Relaxed crystal structures

Cr4Si3 (Cmcm), relaxed in r2SCAN:
{"group": "Cmcm", "cell": {"a": 2.857, "b": 4.694, "c": 26.837}, "sites": [["Cr", "8f", 0, 0.2428, 0.0381], ["Cr", "8f", 0, 0.2453, 0.1804], ["Si", "4c", 0, 0.9063, 0.25], ["Si", "8f", 0, 0.4152, 0.6113]]}

Cr4Si3 (P-31m), relaxed in r2SCAN:
{"group": "P-31m", "cell": {"a": 7.158, "c": 9.687}, "sites": [["Cr", "6k", 0.2575, 0, 0.1147], ["Cr", "6k", 0.7158, 0, 0.3825], ["Cr", "2c", "1/3", "2/3", 0], ["Cr", "2d", "1/3", "2/3", 0.5], ["Cr", "4h", "1/3", "2/3", 0.2465], ["Si", "6k", 0.5997, 0, 0.1245], ["Si", "6k", 0.3865, 0, 0.3656], ["Si", "1b", 0, 0, 0.5], ["Si", "2e", 0, 0, 0.2548]]}

Cr4Si3 (P2/m), relaxed in r2SCAN:
{"group": "P2/m", "cell": {"a": 7.147, "b": 28.131, "c": 4.731, "beta": 89.98}, "sites": [["Cr", "2m", 0.2635, 0, 0.2793], ["Cr", "4o", 0.869, 0.0574, 0.2723], ["Cr", "2j", 0.5, 0.0722, 0], ["Cr", "2l", 0.5, 0.0729, 0.5], ["Cr", "2i", 0, 0.1452, 0], ["Cr", "2k", 0, 0.1434, 0.5], ["Cr", "4o", 0.3818, 0.166, 0.2465], ["Cr", "4o", 0.7542, 0.2128, 0.2486], ["Cr", "4o", 0.2464, 0.2896, 0.248], ["Cr", "4o", 0.6161, 0.3362, 0.2456], ["Cr", "2i", 0, 0.3569, 0], ["Cr", "2k", 0, 0.3596, 0.5], ["Cr", "2j", 0.5, 0.4287, 0], ["Cr", "2l", 0.5, 0.4284, 0.5], ["Cr", "4o", 0.1142, 0.448, 0.2489], ["Cr", "2n", 0.7533, 0.5, 0.2528], ["Si", "1a", 0, 0, 0], ["Si", "2m", 0.6043, 0, 0.2383], ["Si", "4o", 0.2028, 0.0873, 0.2426], ["Si", "4o", 0.6969, 0.1308, 0.2515], ["Si", "4o", 0.0951, 0.2156, 0.2527], ["Si", "4o", 0.9047, 0.2871, 0.2551], ["Si", "2j", 0.5, 0.2512, 0], ["Si", "2l", 0.5, 0.2513, 0.5], ["Si", "4o", 0.2989, 0.3723, 0.2517], ["Si", "4o", 0.7955, 0.414, 0.2515], ["Si", "2n", 0.3937, 0.5, 0.2482]]}

Cr4Si3 (I222), relaxed in r2SCAN:
{"group": "I222", "cell": {"a": 15.748, "b": 7.301, "c": 4.725}, "sites": [["Cr", "8k", 0.1458, 0.1146, 0.2494], ["Cr", "8k", 0.0652, 0.7479, 0.2486], ["Cr", "4e", 0.31, 0, 0], ["Cr", "4f", 0.3122, 0, 0.5], ["Si", "8k", 0.2859, 0.2975, 0.2476], ["Si", "8k", 0.0639, 0.4068, 0.2559], ["Si", "2a", 0, 0, 0]]}

Cr4Si3 (R-3), relaxed in r2SCAN:
{"group": "R-3", "cell": {"a": 10.516, "c": 5.388}, "sites": [["Cr", "18f", 0.2516, 0.1974, 0.3335], ["Cr", "3a", 0, 0, 0], ["Cr", "3b", 0, 0, 0.5], ["Si", "18f", 0.0488, 0.2311, 0.1987]]}

Cr4Si3 (R-3), no spin, relaxed in r2SCAN:
{"group": "R-3", "cell": {"a": 10.744, "c": 4.928}, "sites": [["Cr", "18f", 0.2673, 0.2001, 0.2832], ["Cr", "3a", 0, 0, 0], ["Cr", "3b", 0, 0, 0.5], ["Si", "18f", 0.0569, 0.2277, 0.2221]]}

Cr9Si7 (P312), relaxed in r2SCAN:
{"group": "P312", "cell": {"a": 7.02, "c": 4.677}, "sites": [["Cr", "6l", 0.2397, -0.005, 0.2434], ["Si", "6l", 0.6071, 0.0064, 0.2639], ["Si", "1c", "1/3", "2/3", 0], ["Cr", "1d", "1/3", "2/3", 0.5], ["Cr", "1e", "2/3", "1/3", 0], ["Cr", "1f", "2/3", "1/3", 0.5]]}

Cr4Si3 (Pbcm), relaxed in r2SCAN:
{"group": "Pbcm", "cell": {"a": 21.148, "b": 7.024, "c": 4.699}, "sites": [["Cr", "4c", 0.0474, 0.25, 0], ["Cr", "4c", 0.2381, 0.25, 0], ["Cr", "4c", 0.3349, 0.75, 0], ["Cr", "4d", 0.1442, 0.9884, 0.25], ["Cr", "4d", 0.0744, 0.6331, 0.25], ["Cr", "4d", 0.2119, 0.6275, 0.25], ["Cr", "4d", 0.3572, 0.1295, 0.25], ["Cr", "4d", 0.4324, 0.4893, 0.25], ["Si", "4d", 0.1425, 0.3493, 0.25], ["Si", "4d", 0.0281, 0.9523, 0.25], ["Si", "4d", 0.2584, 0.9469, 0.25], ["Si", "4d", 0.3159, 0.4524, 0.25], ["Si", "4d", 0.4317, 0.8428, 0.25], ["Si", "4d", 0.4694, 0.163, 0.25]]}

Cr4Si3 (C2/m), relaxed in r2SCAN:
{"group": "C2/m", "cell": {"a": 4.725, "b": 28.101, "c": 14.282, "beta": 89.92}, "sites": [["Cr", "4i", 0.2752, 0, 0.1342], ["Cr", "4i", 0.2477, 0, 0.6184], ["Cr", "8j", 0.2661, 0.0558, 0.933], ["Cr", "8j", 0.2507, 0.0525, 0.4394], ["Cr", "8j", 0.0016, 0.073, 0.2504], ["Cr", "8j", 0.5016, 0.0735, 0.2514], ["Cr", "4g", 0, 0.1431, 0], ["Cr", "4g", 0, 0.3564, 0], ["Cr", "4h", 0, 0.143, 0.5], ["Cr", "4h", 0, 0.3569, 0.5], ["Cr", "8j", 0.2495, 0.1641, 0.1912], ["Cr", "8j", 0.2501, 0.1637, 0.6904], ["Cr", "8j", 0.2503, 0.2122, 0.3775], ["Cr", "8j", 0.2506, 0.2126, 0.8768], ["Si", "2a", 0, 0, 0], ["Si", "4i", 0.2527, 0, 0.3039], ["Si", "4i", 0.2413, 0, 0.7979], ["Si", "8j", 0.2493, 0.0862, 0.0997], ["Si", "8j", 0.2492, 0.086, 0.5987], ["Si", "8j", 0.2497, 0.1297, 0.351], ["Si", "8j", 0.2517, 0.1304, 0.8496], ["Si", "8j", 0.249, 0.2141, 0.0476], ["Si", "8j", 0.2499, 0.2141, 0.5478], ["Si", "8j", -0.0001, 0.2499, 0.2504]]}

Cr4Si3 (C2/m), relaxed in r2SCAN:
{"group": "C2/m", "cell": {"a": 6.746, "b": 11.875, "c": 5.114, "beta": 90.69}, "sites": [["Cr", "2a", 0, 0, 0], ["Cr", "2c", 0, 0, 0.5], ["Cr", "4g", 0, 0.3296, 0], ["Cr", "4h", 0, 0.3355, 0.5], ["Cr", "4i", 0.3375, 0, 0.2988], ["Si", "4i", 0.3132, 0, 0.7812], ["Si", "8j", 0.1501, 0.1731, 0.2608]]}

Cr4Si3 (P-1), relaxed in r2SCAN:
{"group": "P-1", "cell": {"a": 7.153, "b": 14.238, "c": 9.46, "alpha": 80.4, "beta": 90.07, "gamma": 90.09}, "sites": [["Cr", "2i", 0.2653, -0.0003, 0.1344], ["Cr", "2i", 0.2449, -0.0001, 0.6243], ["Cr", "2i", 0.8678, 0.1145, 0.1091], ["Cr", "2i", 0.1265, 0.1107, 0.8311], ["Cr", "2i", 0.881, 0.1042, 0.6002], ["Cr", "2i", 0.1194, 0.1037, 0.3581], ["Cr", "2i", 0.4993, 0.1427, 0.9643], ["Cr", "2i", 0.4981, 0.1447, 0.2165], ["Cr", "2i", 0.5028, 0.1446, 0.4633], ["Cr", "2i", 0.4999, 0.1454, 0.7133], ["Cr", "2i", -0.0012, 0.2863, 0.9281], ["Cr", "2i", -0.0003, 0.2851, 0.181], ["Cr", "2i", -0.0001, 0.2868, 0.4299], ["Cr", "2i", 0.0017, 0.2869, 0.6778], ["Cr", "2i", 0.3797, 0.3294, 0.0449], ["Cr", "2i", 0.3867, 0.3323, 0.5426], ["Cr", "2i", 0.6172, 0.3309, 0.7922], ["Cr", "2i", 0.6158, 0.3345, 0.2933], ["Cr", "2i", 0.754, 0.4247, 0.0205], ["Cr", "2i", 0.754, 0.4239, 0.5173], ["Cr", "2i", 0.2476, 0.4265, 0.7696], ["Cr", "2i", 0.2471, 0.4238, 0.2685], ["Si", "1a", 0, 0, 0], ["Si", "2i", 0.6053, 0.0002, 0.1257], ["Si", "2i", 0.5985, 0.0004, 0.6248], ["Si", "2i", 0.1994, 0.1708, 0.0827], ["Si", "2i", 0.2074, 0.1765, 0.5806], ["Si", "2i", 0.7963, 0.1734, 0.8322], ["Si", "2i", 0.7963, 0.1742, 0.3348], ["Si", "2i", 0.6956, 0.2604, 0.0591], ["Si", "2i", 0.7021, 0.2579, 0.5636], ["Si", "2i", 0.3009, 0.2596, 0.8103], ["Si", "2i", 0.2995, 0.2595, 0.3136], ["Si", "2i", 0.0936, 0.4275, 0.0198], ["Si", "2i", 0.0941, 0.4286, 0.5176], ["Si", "2i", 0.9059, 0.4282, 0.7654], ["Si", "2i", 0.9117, 0.4286, 0.2662], ["Si", "2i", 0.4974, 0.5035, 0.1233], ["Si", "2i", 0.4984, 0.4989, 0.3757]]}

Cr4Si3 (P2), relaxed in r2SCAN:
{"group": "P2", "cell": {"a": 7.213, "b": 27.92, "c": 4.726, "beta": 90.05}, "sites": [["Cr", "1c", 0.5, 0.0356, 0], ["Cr", "1d", 0.5, 0.0355, 0.5], ["Cr", "1c", 0.5, 0.1828, 0], ["Cr", "1d", 0.5, 0.1839, 0.5], ["Cr", "1a", 0, 0.2533, 0], ["Cr", "1b", 0, 0.2538, 0.5], ["Cr", "1a", 0, 0.4677, 0], ["Cr", "1b", 0, 0.4677, 0.5], ["Cr", "1a", 0, 0.9642, 0], ["Cr", "1b", 0, 0.9637, 0.5], ["Cr", "1a", 0, 0.8198, 0], ["Cr", "1b", 0, 0.8199, 0.5], ["Cr", "1c", 0.5, 0.7505, 0], ["Cr", "1d", 0.5, 0.7505, 0.5], ["Cr", "1c", 0.5, 0.5358, 0], ["Cr", "1d", 0.5, 0.5358, 0.5], ["Cr", "2e", 0.2652, 0.1089, 0.2622], ["Cr", "2e", 0.8691, 0.0518, 0.2702], ["Cr", "2e", 0.8669, 0.1673, 0.266], ["Cr", "2e", 0.3866, 0.2785, 0.2515], ["Cr", "2e", 0.7543, 0.324, 0.2507], ["Cr", "2e", 0.2467, 0.3969, 0.25], ["Cr", "2e", 0.6111, 0.4434, 0.2499], ["Cr", "2e", 0.751, 0.8921, 0.2504], ["Cr", "2e", 0.3833, 0.9431, 0.2488], ["Cr", "2e", 0.3858, 0.8413, 0.2504], ["Cr", "2e", 0.8864, 0.7272, 0.25], ["Cr", "2e", 0.253, 0.6793, 0.25], ["Cr", "2e", 0.7465, 0.6069, 0.25], ["Cr", "2e", 0.1128, 0.5594, 0.2499], ["Si", "1a", 0, 0.1098, 0], ["Si", "1c", 0.5, 0.3607, 0], ["Si", "1d", 0.5, 0.3608, 0.5], ["Si", "1a", 0, 0.6431, 0], ["Si", "1b", 0, 0.6432, 0.5], ["Si", "2e", 0.6031, 0.1094, 0.245], ["Si", "2e", 0.2022, 0.0214, 0.2443], ["Si", "2e", 0.2022, 0.1961, 0.2434], ["Si", "2e", 0.6981, 0.2414, 0.2443], ["Si", "2e", 0.0891, 0.3252, 0.249], ["Si", "2e", 0.9104, 0.3968, 0.2501], ["Si", "2e", 0.2947, 0.481, 0.2494], ["Si", "2e", 0.1028, 0.892, 0.249], ["Si", "2e", 0.6994, 0.9775, 0.251], ["Si", "2e", 0.7045, 0.8057, 0.2498], ["Si", "2e", 0.2035, 0.7637, 0.25], ["Si", "2e", 0.5904, 0.6796, 0.2501], ["Si", "2e", 0.4092, 0.6067, 0.25], ["Si", "2e", 0.7949, 0.5225, 0.2495]]}

Cr6Si5 (Ibam), relaxed in r2SCAN:
{"group": "Ibam", "cell": {"a": 15.742, "b": 7.292, "c": 4.703}, "sites": [["Cr", "8j", 0.1478, 0.1125, 0], ["Cr", "8j", 0.064, 0.7459, 0], ["Cr", "8f", 0.3098, 0, 0.25], ["Si", "8j", 0.2871, 0.295, 0], ["Si", "8j", 0.0643, 0.4092, 0], ["Si", "4a", 0, 0, 0.25]]}

Cr4Si3 (Pna21), relaxed in r2SCAN:
{"group": "Pna2_1", "cell": {"a": 7.041, "b": 20.861, "c": 4.669}, "sites": [["Cr", "4a", 0.0023, 0.0352, 0], ["Cr", "4a", 0.0016, 0.1722, 0.0068], ["Cr", "4a", 0.1085, 0.298, 0.7619], ["Cr", "4a", 0.1093, 0.3008, 0.2557], ["Cr", "4a", 0.1296, 0.4911, 0.7748], ["Cr", "4a", 0.1444, 0.6058, 0.5096], ["Cr", "4a", 0.1501, 0.8937, 0.0071], ["Cr", "4a", 0.2355, 0.1809, 0.5134], ["Si", "4a", -0.0004, 0.3991, 0.5094], ["Si", "4a", 0.0887, 0.7802, 0.0068], ["Si", "4a", 0.1606, 0.072, 0.4605], ["Si", "4a", 0.1864, 0.7227, 0.513], ["Si", "4a", 0.2037, 0.4922, 0.2846], ["Si", "4a", 0.2173, 0.3945, -0.0015]]}
